Cs2InBr5 (P4/mmm)

Cs2InBr5 was built from Cs2InCl5 (P4/mmm; itself a constructed crystal) by replacing Cl by Br.

r2SCAN: meta-GGA DFT (our DFT code), gave the structure
HSE06: hybrid DFT (our DFT code), relaxed for itself
PBEsol: plane-wave DFT (our DFT code), relaxed for itself

Computing times, on virtual CPUs of a shared AMD EPYC server
Method | k-points | One run
r2SCAN (our DFT code) | 4×4×5 | 59 s on 1 CPU
PBEsol (our DFT code) | 4×4×5 | 22 s on 1 CPU
r2SCAN+D3(BJ) (our DFT code) | 4×4×5 | 29 s on 1 CPU
MS0 (VASP) | 4×4×5 | not given
DD-RSH-CAM (our DFT code) | 2×2×3 | 55 s on 1 CPU
HSE06 (our DFT code) | 2×2×3 | 45 s on 1 CPU
One run is the wall time to compute the 8-atom cell from scratch, at fixed geometry with those k-points, plus any analysis of its bands, orbitals and charges, which differs between methods. One run of DD-RSH-CAM (our DFT code) leaves out the run for its permittivity. Semilocal runs correct the energies, forces and stresses of HSE06 (our DFT code) for a coarse k-mesh, and a single run's time leaves them out.

The formation energy's elemental references include the Br2 molecule. The HSE06 k-mesh is coarse, which can put its gap about 0.05 eV off.

Property | Method and value
Band gap (eV) | r2SCAN gives 2.31, HSE06 gives 3.08, PBEsol gives 1.76
Formation energy (eV/atom) | r2SCAN gives −1.698, HSE06 gives −1.546, PBEsol gives −1.501
Volume per atom (Å³) | r2SCAN gives 41.60, HSE06 gives 42.80, PBEsol gives 39.78
Mean static permittivity | r2SCAN gives 7.5, PBEsol gives 8.8
Bulk modulus (GPa) | HSE06 gives 9, PBEsol gives 11
Harmonic-mean electron mass (m_e) | r2SCAN gives 0.529, HSE06 gives 0.523, PBEsol gives 0.469

In r2SCAN the gap is nearly direct; the valence edge is mainly Br p; the conduction edge is mainly In s and Br p. The hybrid DD-RSH-CAM in our DFT code disagrees on the band gap, giving 4.73 eV.

At 0 K, r2SCAN finds no imaginary vibration at the zone centre, though the machine-learned potential PET-OMat-S finds a vibration that is very soft or unstable.

{"space_group": "P4/mmm (No. 123)", "abc_angstrom": [7.775, 7.775, 5.506], "angles": [90, 90, 90], "sites": [["Br", "1b", 0, 0, 0.5], ["Br", "4j", 0.2415, 0.2415, 0], ["In", "1a", 0, 0, 0], ["Cs", "2e", 0, 0.5, 0.5]]}

In has 6 Br at 2.66 to 2.75 Å.